Relaxed structures from a DFT study of an O vacancy near the interface of SiO2 on Si0.75Ge0.25(001) strained to Si

They can include metastable forms and reference structures, such as a clean host or a free molecule. Learned potentials proposed many of the starting structures, and made any amorphous part.

A periodic cell (Ge20H6O68Si113, charge +2), relaxed in r2SCAN:
207
Lattice="10.8886 0 0 0 10.8886 0 0.5327 0.1803 30.2467" pbc="T T T"
O 2.815 8.201 0.135
O 8.312 2.707 0.275
Si 4.398 4.061 0.64
Si 1.66 7.1 0.566
Si 3.948 9.322 0.59
Si 1.265 1.287 0.697
Si 9.136 9.079 0.741
Si 7.25 1.547 0.774
Si 7.44 7.362 0.76
Si 9.402 3.789 0.881
Si 2.813 5.406 1.827
Si 2.828 0.044 1.94
Si 5.573 8.206 1.932
Si 8.283 5.525 2.006
Si 0.092 8.187 1.959
Si 5.668 2.735 2.071
Si 8.302 10.834 2.099
Si 0.049 2.62 2.179
Si 4.193 6.778 3.236
Si 4.197 1.388 3.327
Si 1.497 4.083 3.31
Si 1.467 9.557 3.311
Si 6.965 4.144 3.405
Si 9.692 6.806 3.377
Si 6.845 9.55 3.399
Si 9.613 1.282 3.507
Si 2.862 8.178 4.644
Si 2.865 2.764 4.709
Ge 5.512 5.46 4.747
Si 8.29 8.193 4.714
Si 8.301 2.758 4.781
Ge 0.136 5.417 4.763
Ge 0.127 10.822 4.832
Ge 5.502 10.909 4.791
Ge 1.507 1.403 6.141
Si 4.174 4.091 6.146
Ge 1.525 6.848 6.12
Ge 6.932 6.847 6.136
Si 4.144 9.504 6.13
Ge 6.918 1.416 6.168
Si 9.653 4.068 6.169
Si 9.603 9.491 6.178
Si 5.538 2.776 7.546
Si 8.294 5.442 7.521
Si 2.857 5.462 7.541
Si 5.533 8.204 7.529
Si 10.997 8.17 7.53
Si 2.839 10.885 7.531
Si 8.285 10.9 7.545
Si 11.004 2.736 7.559
Si 4.174 1.404 8.86
Si 9.625 1.386 8.911
Si 1.501 4.088 8.884
Si 6.936 4.103 8.891
Si 4.192 6.846 8.903
Si 9.638 6.812 8.871
Si 1.466 9.534 8.88
Si 6.905 9.551 8.884
Si 8.284 8.184 10.222
Si 2.871 2.761 10.272
Si 8.286 2.767 10.292
Ge 10.994 5.429 10.268
Ge 5.563 5.461 10.295
Si 2.838 8.221 10.275
Ge 5.52 10.937 10.264
Ge 10.986 10.882 10.3
Si 9.584 9.498 11.645
Ge 1.518 1.401 11.676
Ge 6.881 1.44 11.699
Si 4.204 4.093 11.69
Si 9.641 4.093 11.688
Ge 1.498 6.819 11.667
Ge 6.962 6.86 11.693
Si 4.149 9.603 11.665
Si 11.022 2.755 13.044
Si 10.928 8.133 13.013
Si 5.541 8.281 12.985
Si 8.224 10.859 12.994
Si 2.892 5.46 13.068
Si 8.326 5.46 13.089
Si 2.847 10.936 13.132
Si 5.522 2.805 13.159
Si 9.606 1.331 14.26
Si 4.238 6.941 14.346
Si 1.405 9.476 14.315
Si 1.524 4.095 14.406
Si 6.859 9.573 14.418
Si 6.967 4.16 14.484
Si 9.639 6.823 14.494
Si 4.165 1.451 14.558
Si 10.886 10.787 15.604
Si 8.364 2.691 15.707
Si 2.784 8.202 15.703
Ge 11.072 5.441 15.841
Ge 5.744 5.777 15.779
Si 8.254 8.252 15.772
Si 2.987 3.004 15.932
Ge 5.564 10.96 15.911
O 1.044 0.865 16.413
Si 10.066 3.635 17.005
Si 4.179 4.654 17.015
Si 1.799 6.622 17.135
Si 3.946 9.648 17.096
Si 9.389 9.781 17.075
Si 7.29 1.201 17.154
O 2.308 2.665 17.445
Ge 6.923 7.191 17.427
Si 0.806 2.033 17.509
O 3.022 5.651 17.641
O 8.362 10.943 17.641
H 3.035 10.559 17.843
O 5.041 4.011 18.235
H 9.63 4.008 18.362
O 9.986 9.011 18.398
O 6.819 2.051 18.475
O 1.11 7.265 18.469
Si 5.36 8.568 18.554
O 0.373 1.323 18.903
Si 6.322 3.482 19.04
O 7.549 4.539 19.138
O 9.584 6.456 19.146
Si 10.613 7.722 19.157
Si 7.997 6.101 19.31
O 6.015 9.828 19.413
O 4.79 7.536 19.723
Si 10.837 1.231 20.448
O 5.752 3.281 20.532
O 9.231 1.087 20.698
O 10.94 8.175 20.676
O 4.7 0.894 20.771
Si 5.595 10.45 20.848
O 7.703 6.476 20.888
O 3.108 2.93 20.994
O 0.634 10.785 21.087
Si 4.609 2.41 21.241
O 0.462 2.594 21.165
Si 4.523 7.803 21.295
O 4.601 9.389 21.581
O 6.954 10.792 21.637
O 3.115 7.09 21.661
Si 10.881 9.422 21.7
Si 8.503 0.241 21.89
Si 1.769 3.212 21.861
O 1.639 4.845 21.937
O 9.328 9.74 22.075
Si 7.027 6.391 22.346
O 5.624 7.167 22.284
Si 2.504 5.989 22.64
O 6.596 4.851 22.725
O 4.961 2.702 22.825
O 0.816 9.014 23.024
O 8.606 1.128 23.243
O 2.014 2.582 23.33
Si 5.354 4.131 23.394
O 3.838 5.187 23.411
O 7.908 6.973 23.558
O 1.726 6.678 23.857
H 1.292 2.481 23.956
Si 0.829 7.988 24.266
O 10.233 7.494 24.597
Si 8.066 1.157 24.778
O 5.291 4.245 25.004
Si 8.718 7.125 24.959
Si 3.927 5.132 25.15
O 7.346 10.604 25.078
O 2.64 4.351 25.626
O 1.469 8.682 25.552
O 9.409 1.386 25.691
O 8.703 5.69 25.723
O 4.113 6.607 25.673
O 8.1 8.264 25.947
O 5.562 8.772 26.005
Si 7.023 9.462 26.184
H 2.898 10.669 26.182
O 0.77 2.657 26.354
Si 2.223 9.49 26.732
Si 4.626 7.7 26.773
Si 10.173 2.186 26.869
Si 2.018 3.535 26.885
O 9.356 3.539 27.226
Si 8.982 5.122 27.215
O 3.335 8.464 27.361
O 3.174 2.589 27.487
O 7.025 10.191 27.64
O 5.273 4.189 27.662
O 10.219 5.982 27.848
O 1.143 9.959 27.84
O 5.432 1.454 27.95
O 5.452 6.847 27.875
O 1.622 4.654 27.959
O 10.365 1.156 28.102
O 7.635 5.32 28.08
Si 4.596 2.809 28.228
Si 6.062 5.43 28.386
Si 6.203 0.226 28.697
Si 0.564 5.529 28.807
Si 11.024 10.745 28.829
O 9.908 9.714 29.404
O 1.384 6.756 29.468
O 5.134 10.177 29.484
H 7.703 7.298 29.571
O 7.243 0.925 29.708
O 4.406 3.095 29.814
H 2.292 2.38 29.906
O 10.833 4.547 29.908
O 5.817 5.305 29.983
O 0.904 0.335 30.162

A periodic cell (Ge20H6O68Si113), relaxed in r2SCAN:
207
Lattice="10.8886 0 0 0 10.8886 0 0.5327 0.1803 30.2467" pbc="T T T"
O 2.819 8.246 0.126
O 8.322 2.759 0.238
Si 1.665 7.151 0.581
Si 3.935 9.38 0.589
Si 1.25 1.39 0.702
Si 7.233 1.621 0.742
Si 4.379 4.151 0.662
Si 7.45 7.443 0.732
Si 9.152 9.174 0.696
Si 9.418 3.836 0.849
Si 2.795 0.094 1.925
Si 2.79 5.457 1.852
Si 0.089 8.252 1.938
Si 5.57 8.257 1.917
Si 8.294 5.583 1.959
Si 5.674 2.811 2.058
Si 8.277 10.895 2.065
Si 10.899 2.661 2.201
Si 4.196 6.821 3.244
Si 4.191 1.44 3.305
Si 1.479 4.117 3.326
Si 1.461 9.6 3.319
Si 6.986 4.198 3.397
Si 9.688 6.856 3.357
Si 6.843 9.594 3.388
Si 9.583 1.312 3.518
Si 2.857 8.213 4.637
Si 2.86 2.796 4.702
Ge 5.515 5.488 4.738
Si 8.283 8.228 4.697
Ge 5.489 0.058 4.77
Si 8.29 2.794 4.779
Ge 0.117 5.458 4.756
Ge 0.109 10.854 4.826
Ge 1.505 1.425 6.14
Si 4.176 4.11 6.149
Ge 1.524 6.873 6.12
Ge 6.935 6.874 6.136
Si 4.142 9.532 6.129
Ge 6.908 1.441 6.168
Si 9.647 4.093 6.175
Si 9.598 9.509 6.182
Si 5.528 2.785 7.546
Si 2.851 5.475 7.532
Si 8.286 5.457 7.518
Si 5.529 8.221 7.519
Si 10.989 8.182 7.526
Si 2.829 10.9 7.523
Si 8.275 10.914 7.536
Si 11.001 2.753 7.55
Si 4.17 1.402 8.869
Si 9.624 1.392 8.909
Si 1.5 4.093 8.889
Si 6.934 4.105 8.897
Si 9.639 6.813 8.878
Si 4.191 6.853 8.903
Si 1.464 9.539 8.883
Si 6.903 9.557 8.888
Si 8.279 8.18 10.217
Si 2.865 2.757 10.268
Si 8.284 2.763 10.289
Ge 10.987 5.421 10.269
Ge 5.555 5.455 10.289
Si 2.834 8.218 10.27
Ge 5.51 10.926 10.267
Ge 10.977 10.879 10.293
Si 9.583 9.483 11.646
Ge 1.518 1.386 11.679
Ge 6.882 1.423 11.703
Si 4.205 4.079 11.695
Si 9.642 4.075 11.703
Ge 1.501 6.805 11.673
Ge 6.963 6.842 11.696
Si 4.151 9.577 11.681
Si 10.92 8.109 13.01
Si 5.537 8.239 12.998
Si 8.213 10.829 12.993
Si 11.024 2.731 13.051
Si 2.896 5.441 13.071
Si 8.319 5.437 13.098
Si 2.841 10.912 13.132
Si 5.523 2.785 13.159
Si 9.601 1.293 14.258
Si 1.404 9.435 14.316
Si 1.54 4.068 14.415
Si 4.255 6.887 14.382
Si 6.864 9.524 14.429
Si 6.964 4.131 14.503
Si 9.634 6.798 14.505
Si 4.17 1.42 14.559
Si 10.883 10.748 15.596
Si 8.36 2.648 15.707
Si 2.783 8.159 15.707
Ge 11.073 5.409 15.839
Ge 5.756 5.725 15.849
Si 8.246 8.204 15.809
Si 3.016 2.979 15.941
Ge 5.56 10.908 15.903
O 1.06 0.859 16.342
Si 10.066 3.598 16.995
Si 7.278 1.149 17.144
Si 4.192 4.599 17.097
Si 1.796 6.581 17.144
Si 3.949 9.597 17.102
Si 9.394 9.743 17.091
O 2.314 2.626 17.441
Si 0.813 1.997 17.468
Ge 6.934 7.141 17.51
O 8.355 10.9 17.647
O 3.011 5.606 17.659
H 3.031 10.516 17.831
O 6.763 1.986 18.445
O 4.988 3.971 18.373
H 9.639 3.96 18.358
O 9.973 8.959 18.413
O 1.101 7.23 18.47
Si 5.317 8.501 18.6
O 0.376 1.237 18.826
Si 6.29 3.379 19.118
O 7.527 4.437 19.148
O 9.589 6.391 19.155
Si 10.604 7.668 19.176
Si 8.019 5.979 19.395
O 5.942 9.764 19.459
O 4.707 7.462 19.728
Si 10.948 1.188 20.402
O 5.838 3.063 20.622
O 9.346 1.093 20.7
O 10.931 8.128 20.689
O 4.703 0.694 21.038
O 7.837 6.225 21.006
Si 5.665 10.291 20.97
O 0.733 10.718 20.993
O 0.662 2.527 21.056
O 3.288 2.841 21.319
Si 4.57 7.546 21.347
Si 4.767 2.243 21.507
O 7.084 10.73 21.575
O 3.063 7.111 21.741
Si 10.957 9.406 21.68
O 4.948 9.073 21.778
Si 8.595 0.257 21.881
Si 1.84 3.196 21.938
O 1.609 4.812 21.868
O 5.562 6.528 22.102
O 9.436 9.78 22.11
Si 7.054 6.012 22.421
Si 2.433 5.948 22.679
O 7.077 4.462 22.941
O 5.332 2.388 23.019
O 0.9 9.041 23.007
O 8.596 1.178 23.204
O 1.84 2.585 23.434
O 3.65 5.165 23.397
O 7.653 6.946 23.606
O 1.498 6.621 23.811
Si 6.362 3.313 23.887
H 1.134 2.734 24.067
Si 0.703 7.971 24.202
O 10.042 7.608 24.366
Si 7.864 1.51 24.617
Si 4.097 5.03 24.935
Si 8.565 7.301 24.895
O 5.46 4.144 24.971
O 7.059 0.152 25.107
O 4.325 6.527 25.52
O 9.124 1.804 25.623
O 1.231 8.597 25.578
O 2.856 4.302 25.654
O 8.028 8.611 25.71
O 8.626 5.981 25.851
O 5.487 8.896 25.923
H 2.804 10.555 25.967
Si 6.886 9.723 26.063
O 0.722 2.795 26.248
Si 4.626 7.69 26.606
Si 2.137 9.427 26.626
Si 10.103 2.375 26.774
Si 2.002 3.639 26.827
O 3.266 8.373 27.172
O 9.411 3.763 27.26
Si 8.929 5.316 27.295
O 3.017 2.675 27.647
O 6.935 10.31 27.585
O 5.183 4.259 27.685
O 1.495 4.836 27.773
O 5.444 6.939 27.803
O 1.164 10.018 27.786
O 10.313 1.202 27.883
O 5.326 1.535 27.94
O 10.111 6.176 28.022
O 7.556 5.354 28.134
Si 4.5 2.891 28.264
Si 5.974 5.517 28.373
Si 6.138 0.324 28.673
Si 11.025 10.867 28.709
Si 0.536 5.613 28.802
O 9.936 9.85 29.37
O 1.402 6.792 29.488
H 7.687 7.377 29.549
O 5.109 10.255 29.489
O 7.195 1.031 29.665
O 4.425 3.149 29.862
O 10.909 4.542 29.888
O 0.917 0.57 29.985
O 5.706 5.44 29.975
H 2.344 2.599 30.073

A periodic cell (Ge20H6O68Si113), relaxed in r2SCAN:
207
Lattice="10.8886 0 0 0 10.8886 0 0.5327 0.1803 30.2467" pbc="T T T"
O 2.845 8.218 0.128
O 8.354 2.73 0.223
Si 1.691 7.125 0.585
Si 3.959 9.353 0.593
Si 1.276 1.352 0.695
Si 7.264 1.594 0.73
Si 4.412 4.137 0.668
Si 7.477 7.415 0.736
Si 9.176 9.142 0.706
Si 9.461 3.805 0.821
Si 2.82 0.064 1.928
Si 2.819 5.436 1.857
Si 8.335 5.551 1.943
Si 0.117 8.226 1.942
Si 5.598 8.232 1.919
Si 5.709 2.786 2.053
Si 8.303 10.873 2.063
Si 0.043 2.636 2.189
Si 4.225 6.799 3.247
Si 4.22 1.417 3.299
Si 1.507 4.092 3.322
Si 1.489 9.574 3.323
Si 7.024 4.172 3.388
Si 9.716 6.828 3.354
Si 6.87 9.572 3.387
Si 9.613 1.291 3.511
Si 2.886 8.19 4.64
Si 2.889 2.772 4.698
Ge 5.55 5.463 4.731
Si 8.311 8.204 4.692
Ge 5.516 0.036 4.768
Si 8.322 2.771 4.776
Ge 0.145 5.432 4.755
Ge 0.136 10.833 4.823
Ge 1.534 1.403 6.137
Si 4.207 4.088 6.144
Ge 1.551 6.849 6.119
Ge 6.963 6.851 6.133
Si 4.17 9.511 6.129
Ge 6.937 1.42 6.164
Si 9.676 4.07 6.174
Si 9.625 9.486 6.177
Si 0.141 2.73 7.548
Si 5.557 2.763 7.543
Si 8.315 5.436 7.515
Si 2.881 5.453 7.529
Si 5.558 8.199 7.517
Si 11.016 8.161 7.524
Si 2.857 10.879 7.521
Si 8.303 10.892 7.532
Si 4.197 1.382 8.866
Si 9.651 1.371 8.907
Si 1.529 4.071 8.886
Si 6.962 4.085 8.894
Si 4.22 6.832 8.901
Si 9.666 6.793 8.875
Si 1.491 9.518 8.881
Si 6.93 9.536 8.885
Si 8.306 8.16 10.214
Si 2.893 2.737 10.266
Si 8.312 2.743 10.286
Ge 5.583 5.435 10.287
Ge 11.016 5.4 10.266
Si 2.862 8.197 10.268
Ge 5.536 10.905 10.264
Ge 11.005 10.858 10.292
Si 9.609 9.464 11.642
Ge 1.545 1.367 11.678
Ge 6.907 1.405 11.698
Si 4.232 4.059 11.693
Si 9.67 4.056 11.701
Ge 1.529 6.784 11.669
Ge 6.99 6.824 11.694
Si 4.178 9.558 11.68
Si 10.947 8.088 13.004
Si 5.564 8.22 12.997
Si 8.237 10.81 12.987
Si 11.052 2.712 13.051
Si 2.924 5.421 13.069
Si 8.347 5.419 13.096
Si 2.869 10.893 13.131
Si 5.55 2.767 13.158
Si 9.622 1.275 14.251
Si 1.431 9.414 14.31
Si 1.568 4.05 14.416
Si 4.281 6.868 14.381
Si 6.891 9.507 14.426
Si 6.99 4.115 14.502
Si 9.662 6.781 14.503
Si 4.197 1.403 14.559
Si 10.91 10.732 15.584
Si 8.386 2.631 15.703
Si 2.808 8.138 15.703
Ge 11.101 5.394 15.838
Si 8.28 8.194 15.805
Si 3.044 2.961 15.945
Ge 5.783 5.71 15.85
Ge 5.586 10.89 15.901
O 1.094 0.858 16.303
Si 10.094 3.582 16.99
Si 7.305 1.134 17.142
Si 4.219 4.583 17.103
Si 1.822 6.565 17.146
Si 3.971 9.579 17.096
Si 9.427 9.734 17.089
Si 0.837 1.974 17.45
O 2.339 2.602 17.444
Ge 6.965 7.132 17.506
O 8.382 10.886 17.645
O 3.038 5.592 17.662
H 3.053 10.499 17.823
O 6.792 1.974 18.442
H 9.671 3.941 18.356
O 5.017 3.958 18.38
O 10.001 8.947 18.411
O 1.128 7.217 18.471
Si 5.347 8.496 18.596
O 0.375 1.178 18.78
Si 6.326 3.368 19.116
O 7.562 4.427 19.136
O 9.617 6.386 19.17
Si 10.634 7.662 19.179
Si 8.046 5.97 19.394
O 5.96 9.778 19.437
O 4.76 7.463 19.741
Si 10.986 1.192 20.367
O 5.887 3.055 20.625
O 9.393 1.133 20.709
O 10.969 8.136 20.687
O 0.737 2.551 20.933
Si 5.702 10.313 20.948
O 4.718 0.7 21.025
O 7.846 6.208 21.004
O 0.766 10.732 20.986
O 3.329 2.876 21.306
Si 4.625 7.567 21.359
Si 4.792 2.25 21.495
O 7.12 10.778 21.527
O 1.676 4.882 21.728
Si 10.984 9.422 21.671
O 3.11 7.176 21.764
O 5.026 9.088 21.78
Si 8.629 0.283 21.87
Si 1.853 3.26 21.852
O 5.582 6.523 22.127
O 9.458 9.796 22.081
Si 7.076 5.996 22.425
Si 2.446 5.982 22.631
O 7.092 4.448 22.946
O 5.332 2.386 23.019
O 0.913 9.06 23.007
O 8.602 1.171 23.214
O 1.588 2.711 23.347
O 3.618 5.156 23.389
O 7.686 6.929 23.604
O 1.477 6.615 23.756
Si 6.372 3.302 23.89
H 2.045 3.12 24.09
Si 0.718 7.975 24.187
O 10.057 7.632 24.378
Si 7.866 1.486 24.625
Si 4.075 5.004 24.925
Si 8.586 7.29 24.898
O 5.454 4.148 24.956
O 7.046 11.013 25.095
O 2.839 4.163 25.573
O 4.243 6.479 25.567
O 1.286 8.568 25.561
O 9.105 1.766 25.654
O 8.027 8.589 25.713
O 8.658 5.967 25.848
O 5.484 8.846 25.899
Si 6.876 9.693 26.05
H 2.822 10.548 25.977
O 0.731 2.737 26.333
Si 4.615 7.664 26.617
Si 2.151 9.417 26.627
Si 10.096 2.339 26.795
Si 2.007 3.6 26.838
O 3.279 8.376 27.201
O 9.412 3.74 27.262
Si 8.952 5.297 27.291
O 6.921 10.276 27.573
O 3.044 2.672 27.666
O 5.209 4.242 27.685
O 1.552 4.862 27.727
O 5.455 6.919 27.798
O 1.154 10.002 27.767
O 10.276 1.164 27.911
O 5.346 1.519 27.945
O 10.14 6.149 28.018
O 7.578 5.353 28.13
Si 4.529 2.878 28.275
Si 5.997 5.503 28.373
Si 6.153 0.3 28.671
Si 11.023 10.838 28.712
Si 0.574 5.59 28.784
O 9.954 9.806 29.379
O 1.426 6.764 29.494
O 5.124 10.239 29.495
H 7.714 7.363 29.55
O 7.223 0.999 29.656
O 10.958 4.489 29.848
O 4.456 3.135 29.871
O 0.933 0.538 29.98
O 5.732 5.426 29.974
H 2.383 2.551 30.065

A periodic cell (Ge20H6O68Si113), relaxed in HSE06:
207
Lattice="10.8886 0 0 0 10.8886 0 0.5327 0.1803 30.2467" pbc="T T T"
O 2.834 8.222 0.16
O 8.332 2.742 0.257
Si 1.681 7.128 0.61
Si 3.947 9.356 0.621
Si 1.265 1.346 0.708
Si 4.405 4.154 0.681
Si 9.17 9.154 0.729
Si 7.247 1.601 0.752
Si 9.443 3.811 0.847
Si 7.471 7.423 0.768
Si 2.816 5.448 1.878
Si 5.588 8.238 1.941
Si 2.8 0.061 1.95
Si 8.321 5.557 1.971
Si 0.104 8.23 1.961
Si 5.689 2.792 2.066
Si 8.29 10.88 2.081
Si 10.922 2.636 2.198
Si 4.201 1.422 3.311
Si 1.498 4.095 3.33
Si 4.214 6.809 3.266
Si 1.474 9.573 3.342
Si 7.006 4.176 3.403
Si 9.703 6.835 3.371
Si 6.859 9.578 3.401
Si 9.6 1.299 3.523
Si 2.875 2.778 4.708
Ge 5.535 5.468 4.745
Si 2.873 8.195 4.655
Si 8.298 8.21 4.703
Ge 5.5 0.043 4.777
Si 8.308 2.777 4.785
Ge 0.135 5.434 4.762
Ge 0.12 10.838 4.835
Ge 1.519 1.41 6.146
Ge 1.538 6.852 6.129
Ge 6.95 6.858 6.143
Si 4.156 9.517 6.138
Ge 6.923 1.426 6.171
Si 4.191 4.093 6.154
Si 9.662 4.075 6.18
Si 9.609 9.492 6.188
Si 5.542 2.769 7.547
Si 8.302 5.44 7.519
Si 2.867 5.457 7.536
Si 5.542 8.206 7.523
Si 11 8.166 7.527
Si 2.842 10.884 7.527
Si 8.287 10.897 7.538
Si 11.013 2.737 7.554
Si 4.182 1.388 8.866
Si 9.634 1.378 8.908
Si 1.514 4.076 8.888
Si 6.948 4.09 8.894
Si 4.203 6.839 8.903
Si 9.65 6.799 8.876
Si 1.476 9.522 8.881
Si 6.916 9.542 8.888
Si 8.291 8.165 10.211
Si 2.878 2.742 10.263
Si 8.295 2.748 10.285
Ge 5.568 5.441 10.283
Ge 11 5.407 10.265
Si 2.844 8.203 10.266
Ge 5.521 10.912 10.264
Ge 10.988 10.863 10.287
Si 9.593 9.469 11.637
Ge 1.53 1.371 11.672
Ge 6.89 1.412 11.7
Si 4.215 4.065 11.686
Si 9.651 4.063 11.694
Ge 1.513 6.792 11.67
Ge 6.973 6.83 11.689
Si 4.159 9.565 11.674
Si 11.034 2.719 13.037
Si 10.929 8.1 13.001
Si 5.542 8.226 12.987
Si 8.222 10.811 12.981
Si 2.91 5.426 13.062
Si 8.328 5.424 13.086
Si 2.852 10.897 13.125
Si 5.528 2.774 13.153
Si 9.61 1.281 14.236
Si 1.416 9.424 14.308
Si 1.55 4.053 14.397
Si 4.263 6.874 14.371
Si 6.868 9.51 14.413
Si 6.97 4.122 14.489
Si 9.638 6.791 14.488
Si 4.175 1.408 14.55
Si 10.888 10.74 15.575
Si 8.367 2.635 15.676
Si 2.793 8.143 15.694
Ge 11.083 5.402 15.807
Ge 5.765 5.719 15.84
Si 8.245 8.191 15.791
Si 3.015 2.965 15.93
Ge 5.566 10.893 15.888
O 1.057 0.849 16.327
Si 10.068 3.596 16.955
Si 7.288 1.142 17.119
Si 4.195 4.586 17.083
Si 1.802 6.565 17.127
Si 3.958 9.579 17.091
Si 9.395 9.734 17.059
Si 0.805 1.993 17.442
O 2.307 2.613 17.422
Ge 6.942 7.135 17.507
O 3.016 5.594 17.64
O 8.361 10.892 17.614
H 3.037 10.5 17.808
H 9.631 3.971 18.311
O 6.777 1.99 18.412
O 5.002 3.962 18.354
O 1.096 7.213 18.445
O 9.976 8.939 18.369
Si 5.329 8.505 18.605
O 0.338 1.242 18.793
Si 6.304 3.373 19.098
O 7.538 4.432 19.133
O 9.593 6.396 19.171
Si 10.61 7.669 19.155
Si 8.027 5.97 19.396
O 5.932 9.791 19.441
O 4.753 7.478 19.756
Si 10.962 1.232 20.378
O 5.854 3.054 20.6
O 10.953 8.168 20.65
O 9.373 1.174 20.734
Si 5.684 10.328 20.95
O 4.693 0.708 21.032
O 0.721 2.577 20.959
O 7.83 6.199 21.005
O 0.74 10.761 20.969
O 3.311 2.887 21.324
Si 4.624 7.583 21.372
Si 4.773 2.258 21.492
O 7.103 10.803 21.513
Si 10.96 9.446 21.64
O 1.669 4.899 21.752
O 3.112 7.187 21.776
O 5.019 9.104 21.789
Si 8.608 0.299 21.872
Si 1.841 3.279 21.874
O 9.434 9.809 22.047
O 5.588 6.553 22.146
Si 7.077 6.007 22.435
Si 2.435 6.006 22.646
O 5.331 2.397 23.005
O 7.075 4.463 22.965
O 0.884 9.081 22.974
O 8.579 1.151 23.235
O 1.579 2.728 23.365
O 3.6 5.185 23.413
O 7.714 6.931 23.603
O 1.459 6.654 23.754
Si 6.354 3.308 23.893
H 2.02 3.145 24.109
Si 0.711 8.021 24.175
O 10.057 7.687 24.412
Si 7.848 1.492 24.639
Si 4.059 5.012 24.943
Si 8.588 7.313 24.908
O 5.425 4.138 24.959
O 7.027 11.03 25.13
O 1.31 8.645 25.518
O 2.816 4.183 25.59
O 4.246 6.48 25.589
O 9.088 1.788 25.66
O 7.999 8.6 25.718
O 8.674 5.992 25.857
O 5.466 8.854 25.928
H 2.847 10.594 26.043
Si 6.855 9.704 26.073
O 0.717 2.749 26.355
Si 4.597 7.669 26.637
Si 2.149 9.447 26.635
Si 10.08 2.351 26.803
Si 1.994 3.611 26.856
O 3.253 8.377 27.201
O 9.396 3.753 27.266
Si 8.949 5.313 27.298
O 6.896 10.283 27.597
O 3.041 2.69 27.675
O 5.219 4.242 27.701
O 1.538 4.861 27.757
O 5.425 6.922 27.823
O 1.123 10.004 27.763
O 10.257 1.168 27.912
O 5.326 1.526 27.984
O 10.136 6.152 28.036
O 7.569 5.385 28.122
Si 4.519 2.892 28.294
Si 5.991 5.512 28.385
Si 6.137 0.306 28.7
Si 11.008 10.846 28.715
Si 0.562 5.592 28.81
O 9.949 9.82 29.404
O 1.418 6.756 29.526
O 5.115 10.247 29.531
H 7.713 7.362 29.585
O 7.208 1.005 29.681
O 4.428 3.167 29.884
O 10.934 4.501 29.875
O 0.931 0.553 29.969
O 5.739 5.428 29.986
H 2.4 2.541 30.096
